Relaxed surfaces of La4ScN4 (I4/m)

Miller indices refer to the conventional cell with roughly a = 8.1 Å, c = 5.3 Å. A slab's termination, or an adsorbate's site, needn't be the most stable one. Unless it was free, the lattice is the bulk crystal's, which may come from another functional.

A (001) slab (16 La, 16 N and 4 Sc atoms, net moment 1.8 μB), relaxed in r2SCAN:
36
Lattice="8.0669 0 0 0 8.0669 0 0 0 23.6336" pbc="T T F"
La 2.966 1.514 7.777
La 6.553 2.966 7.777
La 1.514 5.101 7.777
La 5.101 6.553 7.777
Sc 0 0 8.091
N 5.934 0.675 8.069
N 0.675 2.133 8.069
N 7.392 5.934 8.069
N 2.133 7.392 8.069
N 3.277 1.835 10.196
N 6.231 3.277 10.196
Sc 4.033 4.033 10.249
N 1.835 4.79 10.196
N 4.79 6.231 10.196
La 5.542 0.911 10.501
La 0.911 2.525 10.501
La 7.156 5.542 10.501
La 2.525 7.156 10.501
La 3.122 1.509 13.133
La 6.558 3.122 13.133
La 1.509 4.945 13.133
La 4.945 6.558 13.133
Sc 0 0 13.384
N 5.869 0.757 13.437
N 0.757 2.198 13.437
N 7.31 5.869 13.437
N 2.198 7.31 13.437
Sc 4.033 4.033 15.542
N 3.358 1.901 15.565
N 6.166 3.358 15.565
N 1.901 4.709 15.565
N 4.709 6.166 15.565
La 5.548 1.067 15.856
La 1.067 2.519 15.856
La 7 5.548 15.856
La 2.519 7 15.856

A (101) slab (12 La, 12 N and 3 Sc atoms, net moment 2.3 μB), relaxed in r2SCAN:
27
Lattice="6.2958 0 0 1.1277 6.194 0 0 0 27.9618" pbc="T T F"
La 6.597 3.707 7.908
La 3.454 1.405 8.583
N 5.686 5.622 8.767
N 1.937 4.234 9.378
Sc 0.12 0.133 9.589
N 5.433 2.332 9.616
La 4.102 4.591 10.38
N 2.093 0.776 10.515
La 1.031 2.882 11.308
La 4.151 1.424 12.284
N 3.26 3.648 12.757
La 2.152 5.893 13.156
N 6.098 2.218 13.636
Sc 5.168 4.312 13.981
N 3.111 0.212 14.326
La 1.888 2.731 14.806
N 7.076 4.976 15.205
La 5.057 1.006 15.678
La 3.01 5.742 16.654
N 0.82 1.655 17.447
La 6.234 4.033 17.582
N 3.776 0.099 18.346
Sc 2.793 2.298 18.373
N 2.103 4.391 18.583
N 4.65 3.003 19.194
La 5.755 1.025 19.379
La 3.739 4.917 20.054

A (100) slab (24 La, 24 N and 6 Sc atoms, net moment 0.1 μB), relaxed in r2SCAN:
54
Lattice="8.0669 0 0 0 10.6581 0 0 0 27.7404" pbc="T T F"
Sc 7.67 10.638 8.165
N 5.746 0.076 8.78
La 5.535 2.796 8.795
La 5.473 7.826 8.795
N 5.284 5.369 8.992
La 3.03 5.202 9.219
La 3.248 10.651 9.237
N 3.389 2.691 9.69
N 3.378 8.212 9.74
N 0.689 0.006 9.885
La 0.944 2.657 10.284
La 0.994 7.952 10.284
N 0.895 5.367 10.47
N 6.278 2.683 11.047
La 6.534 5.335 11.014
N 6.256 7.957 11.047
La 6.469 10.639 11.125
Sc 4.009 2.648 11.852
Sc 4.026 8.016 11.876
N 1.82 2.604 12.446
N 1.824 8 12.543
La 1.628 5.328 12.764
La 1.552 10.641 12.751
La 7.152 2.664 13.394
La 7.188 7.982 13.393
N 7.362 5.327 13.735
N 7.351 10.632 13.706
N 4.739 2.667 14.006
N 4.75 8.019 14.035
La 4.913 0.012 14.347
La 4.949 5.33 14.347
La 2.406 2.666 14.976
La 2.482 8.011 14.989
N 2.21 10.651 15.198
N 2.214 5.389 15.295
Sc 0.024 5.345 15.888
Sc 0.007 10.636 15.865
La 5.632 8.013 16.615
N 5.844 0.037 16.694
La 5.566 2.659 16.726
N 5.823 5.31 16.693
N 3.138 2.626 17.271
La 3.04 0.042 17.456
La 3.089 5.336 17.456
N 3.344 7.987 17.855
N 0.656 10.439 18.001
N 0.645 5.303 18.05
La 1.004 2.792 18.521
La 0.786 8 18.504
N 6.816 2.624 18.748
La 6.628 0.167 18.946
La 6.566 5.197 18.945
N 6.354 7.918 18.96
Sc 4.431 8.013 19.576

A (310) slab (20 La, 20 N and 5 Sc atoms, net moment 0.2 μB), relaxed in r2SCAN:
45
Lattice="5.3291 0 0 2.6645 12.7549 0 0 0 26.3396" pbc="T T F"
La 2.725 10.139 7.9
La 2.727 5.135 8.08
La 5.331 7.744 8.145
La 5.267 12.692 8.129
N 2.704 7.738 8.162
N 0.177 0.315 8.276
N 5.194 4.821 8.3
N 5.093 10.241 8.327
Sc 5.331 2.527 8.432
N 5.314 2.515 10.525
N 2.673 5.131 10.547
N 5.341 7.889 10.488
N 5.334 12.528 10.536
La 5.318 0.008 10.617
La 5.335 5.093 10.588
Sc 5.308 10.209 10.563
La 2.666 7.629 10.669
La 2.664 2.59 10.75
N 5.331 10.188 12.857
La 5.325 12.657 13.045
N 2.674 2.911 13.137
La 5.33 7.768 13.078
Sc 2.665 5.102 13.17
N 2.655 7.293 13.203
La 5.328 2.436 13.262
La 2.669 10.302 13.294
N 5.327 0.016 13.483
La 2.666 7.614 15.589
La 2.663 2.575 15.67
La 5.34 10.196 15.723
N 2.656 5.073 15.793
La 5.323 5.111 15.751
N 5.344 7.689 15.815
N 2.66 10.431 15.804
Sc 2.686 12.75 15.777
N 5.317 2.315 15.851
Sc 5.327 7.677 17.908
N 5.464 5.382 18.039
N 2.9 12.718 18.012
N 5.153 9.889 18.064
N 2.625 2.466 18.177
La 5.327 2.46 18.195
La 2.726 10.267 18.21
La 2.602 5.069 18.26
La 2.604 0.065 18.439

A (112) slab (20 La, 20 N and 5 Sc atoms, net moment 1.1 μB), relaxed in r2SCAN:
45
Lattice="6.2958 0 0 0 11.4084 0 0 0 28.0761" pbc="T T F"
La 3.679 0.909 7.882
La 5.478 8.306 8.727
N 4.602 10.424 8.686
N 5.378 1.818 9.117
Sc 0.158 11.37 9.334
La 0.799 3.229 9.514
N 2.093 1.113 9.765
N 0.892 9.343 9.855
La 2.276 6.693 10.268
La 3.015 10.216 10.643
N 4.281 7.837 10.889
La 4.059 2.517 11.138
N 3.328 4.811 11.189
Sc 5.253 5.721 11.53
N 6.189 3.633 11.81
La 6.217 8.992 12.162
N 0.835 6.74 12.341
La 1.042 1.133 12.674
La 1.811 4.564 13.069
N 2.168 10.333 13.195
N 3.107 2.026 13.533
La 3.025 8.13 13.604
Sc 4.04 0 14.038
La 5.056 3.279 14.472
N 4.974 9.382 14.543
N 5.913 1.075 14.881
La 6.27 6.844 15.007
La 0.743 10.275 15.402
N 0.95 4.669 15.735
La 1.864 2.417 15.914
N 1.892 7.775 16.267
Sc 2.828 5.688 16.546
N 4.753 6.597 16.887
La 4.022 8.892 16.938
N 3.8 3.571 17.187
La 5.066 1.192 17.433
La 5.805 4.715 17.808
N 0.893 2.065 18.222
N 5.988 10.295 18.311
La 0.986 8.18 18.562
Sc 1.627 0.038 18.742
N 2.703 9.59 18.959
La 2.603 3.102 19.349
N 3.479 0.985 19.39
La 4.401 10.499 20.195

A (121) slab (32 La, 32 N and 8 Sc atoms, net moment 1.4 μB), relaxed in r2SCAN:
72
Lattice="9.6682 0 0 3.7935 12.0066 0 0 0 27.5898" pbc="T T F"
La 11.256 9.268 7.923
La 9.051 3.636 7.964
Sc 9.382 0.231 8.13
La 5.929 1.495 8.139
La 7.825 7.365 8.121
N 9.277 8.933 9.037
N 11.512 11.537 9.053
N 9.168 5.558 9.182
N 10.054 1.745 9.287
N 7.141 3.03 9.252
N 12.171 8.073 9.58
N 4.644 0.979 9.89
N 6.451 7.071 9.869
La 4.189 6.515 10.485
La 2.337 0.473 10.61
La 10.253 7.35 10.702
La 9.367 10.861 10.658
La 7.388 4.96 10.795
La 8.292 1.498 10.931
La 1.313 3.917 10.927
La 3.251 9.989 10.997
Sc 4.708 2.768 11.073
Sc 6.572 8.755 11.108
N 2.912 2.308 12.131
N 5.267 4.586 12.145
N 7.297 10.558 12.123
N 4.805 8.304 12.159
N 9.1 3.599 12.356
N 11.478 5.8 12.444
N 10.994 9.639 12.451
N 3.772 11.857 12.549
La 0.762 1.769 13.737
La 2.597 7.731 13.737
La 4.279 0.587 13.794
La 3.492 4.25 13.795
Sc 9.664 5.408 13.766
La 6.091 6.557 13.774
La 5.474 10.286 13.816
Sc 11.569 11.435 13.824
La 7.01 3.067 13.853
La 8.968 9.112 13.853
N 7.793 4.987 15.041
N 10.239 7.204 15.139
N 9.756 11.043 15.146
N 8.34 1.237 15.234
N 2.505 0.251 15.445
N 6.76 8.539 15.431
N 4.86 2.529 15.458
N 4.268 6.285 15.467
Sc 3.064 2.069 16.517
Sc 4.992 8.088 16.482
La 8.314 6.854 16.593
La 6.458 0.92 16.663
La 9.148 3.338 16.659
La 4.177 11.883 16.795
La 2.198 5.982 16.932
La 10.98 9.493 16.888
La 5.434 4.363 16.98
La 7.376 10.328 17.105
N 3.128 3.857 17.7
N 5.114 9.772 17.721
N 9.062 8.77 18.01
N 0.63 1.807 18.337
N 7.386 3.091 18.303
N 12.065 11.285 18.408
N 9.721 5.306 18.537
N 11.956 7.911 18.553
La 1.842 3.341 19.451
Sc 8.058 4.605 19.46
La 3.74 9.478 19.469
La 8.389 1.2 19.626
La 9.977 7.575 19.667

A (100) slab (12 La, 12 N and 3 Sc atoms, net moment 0.7 μB), relaxed in r2SCAN with the first 9 atoms held:
27
Lattice="5.3291 0 0 0 8.0669 0 0 0 27.0367" pbc="T T F"
N 2.665 1.84 11.853
La 0 1.534 12.073
La 2.665 7.144 12.683
N 0 7.363 12.99
N 2.665 4.737 13.343
La 0 4.956 13.65
La 2.665 2.5 14.26
N 0 2.193 14.48
Sc 0 0 15.183
La 2.665 5.37 8.064
N 0 5.233 8.218
La 0 2.987 8.436
N 2.665 3.292 9.024
N 0 0.862 9.702
La 2.665 0.956 9.659
La 0 6.519 10.171
N 2.665 6.192 10.295
Sc 2.665 4.012 11.16
La 2.665 5.622 15.89
N 0 5.863 15.951
La 0 3.054 16.762
N 2.665 3.292 17.12
N 0 0.632 17.3
La 2.665 0.811 17.779
La 0 6.55 18.227
N 2.665 6.314 18.269
Sc 2.665 4.357 18.858

A (103) slab (24 La, 24 N and 6 Sc atoms, net moment 1.2 μB), relaxed in r2SCAN:
54
Lattice="8.0669 0 0 -4.0335 12.3903 0 0 0 25.6518" pbc="T T F"
La 6.638 2.75 7.788
La 2.883 1.469 8.13
N 0.619 1.955 8.361
N 5.934 0.681 8.57
La 1.033 10.878 8.815
Sc 4.03 12.342 8.802
N -1.87 11.73 8.888
La -2.512 9.433 9.123
N 3.349 10.28 9.204
La 2.557 7.379 9.555
La -1.042 6.065 9.837
N 6.328 3.76 9.982
N 4.756 6.61 10.032
Sc 4.035 4.465 10.131
N 3.263 2.304 10.347
N 2.019 5.237 10.382
La 0.907 3.091 10.555
La 5.539 1.482 10.916
N 0.749 11.131 11.229
La -1.508 12.072 11.316
N -2.201 9.675 11.569
La 3.119 10.481 11.674
Sc 0.007 8.957 11.804
N 2.177 8.233 11.876
N -0.746 6.83 12.249
La 4.934 7.519 12.314
La 1.512 5.977 12.649
La 6.555 4.193 13.003
La 3.133 2.652 13.337
N 0.746 3.341 13.403
Sc -0.007 1.214 13.848
N 5.89 1.938 13.776
La 0.914 12.08 13.977
N 2.201 0.495 14.082
La -2.525 10.489 14.335
N 3.284 11.43 14.423
La 2.528 8.688 14.736
La -0.907 7.08 15.096
N 6.048 4.933 15.27
N 4.804 7.866 15.305
Sc 4.032 5.705 15.521
N 3.311 3.56 15.62
N 1.738 6.41 15.67
La 1.042 4.105 15.815
La 5.51 2.791 16.097
N 0.684 12.28 16.448
La 2.512 0.737 16.529
Sc 0.004 10.219 16.85
N -2.163 10.83 16.764
La 3 11.682 16.836
N 2.133 9.489 17.082
N -0.619 8.215 17.291
La 5.184 8.702 17.522
La 1.429 7.42 17.864
